Relaxed structures from a DFT study of Hf(N(CH3)2)2(NH) adsorbed on Hf/N-terminated HfN(100)

They can include metastable forms and reference structures, such as a clean host or a free molecule. Learned potentials proposed many of the starting structures, and made any amorphous part.

A slab (C4H13Hf41N43, net moment 0.7 μB), relaxed in rev-vdW-DF2 with the first 40 atoms held:
101
Lattice="10.1277 0 0 0 10.1277 0 0 0 25" pbc="T T F"
N 0.01 0 6
Hf 5.074 0 6
N 3.048 1.013 6
Hf 8.112 1.013 6
Hf 1.023 2.026 6
N 6.087 2.026 6
Hf 4.061 3.038 6
N 9.125 3.038 6
N 2.035 4.051 6
Hf 7.099 4.051 6
Hf 0.01 5.064 6
N 5.074 5.064 6
Hf 3.048 6.077 6
N 8.112 6.077 6
N 1.023 7.089 6
Hf 6.087 7.089 6
N 4.061 8.102 6
Hf 9.125 8.102 6
Hf 2.035 9.115 6
N 7.099 9.115 6
Hf 0.01 0 8.265
N 5.074 0 8.265
Hf 3.048 1.013 8.265
N 8.112 1.013 8.265
N 1.023 2.026 8.265
Hf 6.087 2.026 8.265
N 4.061 3.038 8.265
Hf 9.125 3.038 8.265
Hf 2.035 4.051 8.265
N 7.099 4.051 8.265
N 0.01 5.064 8.265
Hf 5.074 5.064 8.265
N 3.048 6.077 8.265
Hf 8.112 6.077 8.265
Hf 1.023 7.089 8.265
N 6.087 7.089 8.265
Hf 4.061 8.102 8.265
N 9.125 8.102 8.265
N 2.035 9.115 8.265
Hf 7.099 9.115 8.265
Hf 5.109 0.011 10.525
Hf 0.995 2.013 10.526
Hf 4.082 3.026 10.529
Hf 7.104 4.02 10.525
Hf 0.001 5.053 10.52
Hf 3.048 6.077 10.511
Hf 6.1 7.109 10.518
Hf 9.115 8.137 10.522
Hf 2.018 9.132 10.532
N 0.008 0.002 10.551
N 3.055 1.014 10.554
Hf 8.106 1.003 10.649
N 6.087 2.023 10.553
N 9.12 3.029 10.567
N 2.039 4.044 10.557
N 5.077 5.068 10.555
N 8.112 6.078 10.558
N 1.016 7.092 10.557
N 4.06 8.11 10.559
N 7.098 9.107 10.563
Hf 3.047 1.018 12.695
Hf 2.05 4.057 12.704
Hf 5.071 5.079 12.699
Hf 8.117 6.069 12.696
Hf 1.027 7.074 12.699
Hf 4.038 8.098 12.698
N 5.052 0.001 12.782
N 1.042 2.04 12.804
Hf 6.041 2.079 12.837
N 4.044 3.052 12.848
Hf 9.166 3.11 12.791
N 7.095 4.074 12.801
N 0.021 5.085 12.841
N 3.049 6.079 12.842
N 6.073 7.068 12.826
N 9.141 8.085 12.78
N 2.057 9.108 12.846
Hf 0.079 10.116 12.834
N 8.105 0.996 12.907
Hf 7.062 9.044 12.912
Hf 8.087 0.948 14.992
N 7.19 9.312 15.021
N 0.019 0.084 15.222
N 6.183 2.115 15.225
H 4.918 0.425 15.42
H 1.025 1.946 15.415
H 7.134 4.004 15.423
H 9.496 8.203 15.415
H 2.101 0.503 15.485
H 5.336 4.069 15.489
H 4.087 2.015 15.615
H 1.15 8.433 15.579
C 1.103 0.91 15.774
C 5.016 1.442 15.823
C 6.238 3.476 15.779
H 6.874 8.668 15.75
C 0.15 8.865 15.808
H 1.081 0.917 16.882
H 5.107 1.373 16.927
H 6.254 3.458 16.887
H 0.064 8.894 16.913

A slab (C4H13Hf41N43), relaxed in rev-vdW-DF2 with the first 40 atoms held:
101
Lattice="10.1277 0 0 0 10.1277 0 0 0 25" pbc="T T F"
N 0.01 0 6
Hf 5.074 0 6
N 3.048 1.013 6
Hf 8.112 1.013 6
Hf 1.023 2.026 6
N 6.087 2.026 6
Hf 4.061 3.038 6
N 9.125 3.038 6
N 2.035 4.051 6
Hf 7.099 4.051 6
Hf 0.01 5.064 6
N 5.074 5.064 6
Hf 3.048 6.077 6
N 8.112 6.077 6
N 1.023 7.089 6
Hf 6.087 7.089 6
N 4.061 8.102 6
Hf 9.125 8.102 6
Hf 2.035 9.115 6
N 7.099 9.115 6
Hf 0.01 0 8.265
N 5.074 0 8.265
Hf 3.048 1.013 8.265
N 8.112 1.013 8.265
N 1.023 2.026 8.265
Hf 6.087 2.026 8.265
N 4.061 3.038 8.265
Hf 9.125 3.038 8.265
Hf 2.035 4.051 8.265
N 7.099 4.051 8.265
N 0.01 5.064 8.265
Hf 5.074 5.064 8.265
N 3.048 6.077 8.265
Hf 8.112 6.077 8.265
Hf 1.023 7.089 8.265
N 6.087 7.089 8.265
Hf 4.061 8.102 8.265
N 9.125 8.102 8.265
N 2.035 9.115 8.265
Hf 7.099 9.115 8.265
Hf 5.072 0.011 10.515
Hf 8.105 1.013 10.516
Hf 1.051 2.034 10.525
Hf 7.069 4.047 10.516
N 2.033 4.051 10.544
Hf 0.029 5.048 10.524
Hf 3.062 6.043 10.521
Hf 6.076 7.06 10.518
Hf 9.128 8.099 10.52
Hf 2.041 9.117 10.524
N 0.012 0.004 10.554
N 3.058 1.021 10.588
N 6.077 2.028 10.588
N 9.12 3.035 10.56
Hf 4.06 3.058 10.639
N 5.077 5.069 10.567
N 8.117 6.067 10.555
N 1.032 7.083 10.552
N 4.063 8.092 10.557
N 7.096 9.104 10.556
Hf 9.122 3.026 12.699
Hf 8.132 6.077 12.696
Hf 1.018 7.101 12.695
Hf 4.066 8.099 12.699
Hf 7.11 9.095 12.703
Hf 0.003 10.115 12.706
Hf 3.046 0.944 12.787
N 1.004 2.006 12.799
Hf 6.123 1.966 12.781
Hf 1.985 4.047 12.828
N 7.131 4.043 12.775
N 10.118 5.062 12.824
N 3.042 6.084 12.782
N 6.103 7.095 12.821
N 5.088 10.085 12.804
N 8.121 1 12.855
N 4.055 3.065 12.886
N 9.128 8.092 12.855
N 2.04 9.095 12.861
Hf 5.111 5.094 12.953
N 5.036 4.823 15.04
Hf 4.016 3.095 15.116
N 1.989 4.017 15.147
H 1.103 2.103 15.414
H 2.636 6.022 15.359
H 10.074 3.474 15.491
H 0.854 5.778 15.543
C 0.977 3.14 15.757
H 5.501 5.338 15.791
C 1.861 5.353 15.753
H 4.619 10.079 16.22
N 4.284 1.938 16.786
H 1.041 3.16 16.862
H 1.963 5.31 16.855
C 4.557 0.562 17.132
H 5.516 0.459 17.682
H 4.007 3.851 17.664
H 3.763 0.136 17.781
C 4.212 2.8 17.958
H 5.16 2.81 18.533
H 3.399 2.497 18.65

A slab (C4H13Hf41N43), relaxed in rev-vdW-DF2 with the first 40 atoms held:
101
Lattice="10.1277 0 0 0 10.1277 0 0 0 25" pbc="T T F"
N 0.01 0 6
Hf 5.074 0 6
N 3.048 1.013 6
Hf 8.112 1.013 6
Hf 1.023 2.026 6
N 6.087 2.026 6
Hf 4.061 3.038 6
N 9.125 3.038 6
N 2.035 4.051 6
Hf 7.099 4.051 6
Hf 0.01 5.064 6
N 5.074 5.064 6
Hf 3.048 6.077 6
N 8.112 6.077 6
N 1.023 7.089 6
Hf 6.087 7.089 6
N 4.061 8.102 6
Hf 9.125 8.102 6
Hf 2.035 9.115 6
N 7.099 9.115 6
Hf 0.01 0 8.265
N 5.074 0 8.265
Hf 3.048 1.013 8.265
N 8.112 1.013 8.265
N 1.023 2.026 8.265
Hf 6.087 2.026 8.265
N 4.061 3.038 8.265
Hf 9.125 3.038 8.265
Hf 2.035 4.051 8.265
N 7.099 4.051 8.265
N 0.01 5.064 8.265
Hf 5.074 5.064 8.265
N 3.048 6.077 8.265
Hf 8.112 6.077 8.265
Hf 1.023 7.089 8.265
N 6.087 7.089 8.265
Hf 4.061 8.102 8.265
N 9.125 8.102 8.265
N 2.035 9.115 8.265
Hf 7.099 9.115 8.265
Hf 5.048 0.008 10.522
N 3.053 1.013 10.542
Hf 8.124 1.016 10.517
Hf 4.026 3.031 10.522
Hf 7.101 4.044 10.524
Hf 0.022 5.036 10.515
Hf 3.032 6.052 10.521
Hf 6.084 7.085 10.516
Hf 9.127 8.108 10.515
Hf 2.028 9.142 10.526
N 0.013 0.012 10.585
Hf 1.041 2.034 10.639
N 6.075 2.022 10.555
N 9.132 3.031 10.589
N 2.034 4.058 10.57
N 5.067 5.056 10.556
N 8.119 6.073 10.561
N 1.02 7.088 10.56
N 4.054 8.095 10.551
N 7.09 9.118 10.553
Hf 6.083 2.016 12.695
Hf 5.089 5.066 12.7
Hf 8.1 6.085 12.708
Hf 1.011 7.099 12.698
Hf 4.062 8.086 12.694
Hf 7.08 9.105 12.702
Hf 3.074 0.966 12.826
N 8.071 0.995 12.808
N 4.069 3.042 12.783
Hf 9.055 3.037 12.782
N 10.113 5.084 12.771
N 3.048 6.093 12.826
N 6.077 7.085 12.849
N 2.034 9.085 12.803
N 5.083 10.112 12.826
Hf 10.079 10.087 12.784
N 1.047 2.038 12.885
N 7.083 4.048 12.861
N 9.109 8.091 12.852
Hf 2.04 4.101 12.956
N 1.859 3.875 15.041
N 3.051 0.955 15.147
Hf 1.095 2.018 15.111
H 4.264 2.678 15.355
H 2.053 9.226 15.418
H 5.143 1.108 15.539
H 3.844 9.126 15.496
C 4.197 1.656 15.75
H 1.974 4.556 15.795
C 2.958 9.749 15.761
H 8.315 0.643 16.174
N 10.11 1.541 16.765
H 4.105 1.714 16.853
H 2.935 9.815 16.866
C 8.832 0.953 17.094
H 8.176 1.669 17.634
H 8.945 0.061 17.744
H 1.683 2.439 17.666
C 0.708 1.986 17.946
H 0.153 2.759 18.517
H 0.932 1.15 18.639

A slab (C4H13Hf41N43), relaxed in rev-vdW-DF2 with the first 40 atoms held:
101
Lattice="10.1277 0 0 0 10.1277 0 0 0 25" pbc="T T F"
N 0.01 0 6
Hf 5.074 0 6
N 3.048 1.013 6
Hf 8.112 1.013 6
Hf 1.023 2.026 6
N 6.087 2.026 6
Hf 4.061 3.038 6
N 9.125 3.038 6
N 2.035 4.051 6
Hf 7.099 4.051 6
Hf 0.01 5.064 6
N 5.074 5.064 6
Hf 3.048 6.077 6
N 8.112 6.077 6
N 1.023 7.089 6
Hf 6.087 7.089 6
N 4.061 8.102 6
Hf 9.125 8.102 6
Hf 2.035 9.115 6
N 7.099 9.115 6
Hf 0.01 0 8.265
N 5.074 0 8.265
Hf 3.048 1.013 8.265
N 8.112 1.013 8.265
N 1.023 2.026 8.265
Hf 6.087 2.026 8.265
N 4.061 3.038 8.265
Hf 9.125 3.038 8.265
Hf 2.035 4.051 8.265
N 7.099 4.051 8.265
N 0.01 5.064 8.265
Hf 5.074 5.064 8.265
N 3.048 6.077 8.265
Hf 8.112 6.077 8.265
Hf 1.023 7.089 8.265
N 6.087 7.089 8.265
Hf 4.061 8.102 8.265
N 9.125 8.102 8.265
N 2.035 9.115 8.265
Hf 7.099 9.115 8.265
Hf 8.12 0.986 10.526
Hf 1.021 2.019 10.515
Hf 4.064 3.043 10.516
Hf 7.115 4.076 10.521
Hf 10.125 5.091 10.515
Hf 3.047 6.083 10.524
Hf 6.122 7.097 10.522
Hf 2.023 9.111 10.517
N 7.095 9.115 10.541
Hf 5.1 10.119 10.522
N 3.058 1.01 10.552
N 6.094 2.033 10.551
N 9.127 3.04 10.56
N 2.029 4.054 10.561
N 5.081 5.072 10.556
N 8.114 6.07 10.571
N 1.015 7.097 10.588
N 4.072 8.105 10.555
Hf 9.107 8.094 10.639
N 0.007 10.115 10.585
Hf 3.068 1.022 12.702
Hf 6.086 2.042 12.694
Hf 9.137 3.029 12.698
Hf 2.047 4.043 12.708
Hf 5.058 5.062 12.7
Hf 4.064 8.111 12.695
Hf 0.069 0.041 12.784
N 5.065 0.016 12.826
N 8.114 1.042 12.804
N 4.07 3.042 12.848
N 7.1 4.034 12.825
N 0.035 5.044 12.771
Hf 1.093 7.09 12.78
N 6.08 7.086 12.783
N 2.076 9.132 12.809
Hf 7.073 9.162 12.826
N 1.039 2.037 12.852
N 3.064 6.08 12.86
N 9.1 8.089 12.885
Hf 8.108 6.027 12.956
N 8.293 6.252 15.041
Hf 9.052 8.111 15.108
N 7.096 9.175 15.148
H 8.09 0.906 15.417
H 5.884 7.451 15.356
H 6.298 1.002 15.496
H 5.004 9.02 15.539
C 7.187 0.381 15.761
H 8.199 5.566 15.793
C 5.95 8.472 15.75
H 1.859 9.452 16.153
N 0.057 8.572 16.753
H 7.21 0.316 16.866
H 6.042 8.416 16.853
C 1.344 9.144 17.075
H 1.994 8.418 17.607
H 8.483 7.682 17.657
H 1.246 10.035 17.73
C 9.463 8.126 17.935
H 10.014 7.345 18.498
H 9.247 8.959 18.635

A slab (C4H13Hf41N43), relaxed in rev-vdW-DF2 with the first 40 atoms held:
101
Lattice="10.1277 0 0 0 10.1277 0 0 0 25" pbc="T T F"
N 0.01 0 6
Hf 5.074 0 6
N 3.048 1.013 6
Hf 8.112 1.013 6
Hf 1.023 2.026 6
N 6.087 2.026 6
Hf 4.061 3.038 6
N 9.125 3.038 6
N 2.035 4.051 6
Hf 7.099 4.051 6
Hf 0.01 5.064 6
N 5.074 5.064 6
Hf 3.048 6.077 6
N 8.112 6.077 6
N 1.023 7.089 6
Hf 6.087 7.089 6
N 4.061 8.102 6
Hf 9.125 8.102 6
Hf 2.035 9.115 6
N 7.099 9.115 6
Hf 0.01 0 8.265
N 5.074 0 8.265
Hf 3.048 1.013 8.265
N 8.112 1.013 8.265
N 1.023 2.026 8.265
Hf 6.087 2.026 8.265
N 4.061 3.038 8.265
Hf 9.125 3.038 8.265
Hf 2.035 4.051 8.265
N 7.099 4.051 8.265
N 0.01 5.064 8.265
Hf 5.074 5.064 8.265
N 3.048 6.077 8.265
Hf 8.112 6.077 8.265
Hf 1.023 7.089 8.265
N 6.087 7.089 8.265
Hf 4.061 8.102 8.265
N 9.125 8.102 8.265
N 2.035 9.115 8.265
Hf 7.099 9.115 8.265
Hf 5.066 0.005 10.52
Hf 8.143 1.005 10.525
Hf 4.028 3.034 10.522
Hf 7.103 4.05 10.521
Hf 0.035 5.048 10.513
Hf 3.035 6.049 10.529
Hf 6.087 7.091 10.517
Hf 9.14 8.118 10.532
Hf 2.028 9.142 10.537
N 7.102 9.118 10.547
N 0.018 0.004 10.563
N 3.046 1.015 10.557
Hf 1.049 2.019 10.59
N 6.09 2.026 10.563
N 9.134 3.034 10.563
N 2.034 4.046 10.592
N 5.072 5.059 10.555
N 8.124 6.08 10.556
N 1.027 7.088 10.555
N 4.054 8.093 10.562
Hf 6.109 2.028 12.704
Hf 9.101 3.067 12.713
Hf 5.09 5.059 12.705
Hf 8.105 6.083 12.697
Hf 1.021 7.093 12.698
Hf 4.077 8.086 12.708
Hf 7.095 9.11 12.7
Hf 3.14 0.975 12.804
N 8.112 1.015 12.808
N 4.096 3.054 12.773
N 10.126 5.083 12.771
N 3.054 6.072 12.845
N 6.092 7.089 12.849
N 9.127 8.088 12.842
N 2.046 9.079 12.812
N 1.018 2.01 12.873
N 7.103 4.054 12.854
N 5.105 10.119 12.859
Hf 10.118 10.111 12.859
Hf 2.028 4.063 13.013
N 1.648 3.767 15.055
N 10.082 0.142 15.167
Hf 1.558 1.746 15.226
H 8.417 1.441 15.426
H 1.46 8.789 15.399
H 9.911 8.182 15.597
H 8.024 9.838 15.596
C 8.804 0.482 15.802
H 1.667 4.487 15.782
C 0.463 9.038 15.798
H 3.498 9.52 16.183
H 8.909 0.552 16.901
N 2.676 1.209 16.862
H 0.553 9.15 16.895
C 3.547 0.069 17.051
H 4.608 0.379 17.162
H 2.122 3.01 17.825
C 2.79 2.146 17.97
H 3.278 9.619 17.961
H 3.825 2.534 18.074
H 2.516 1.671 18.933
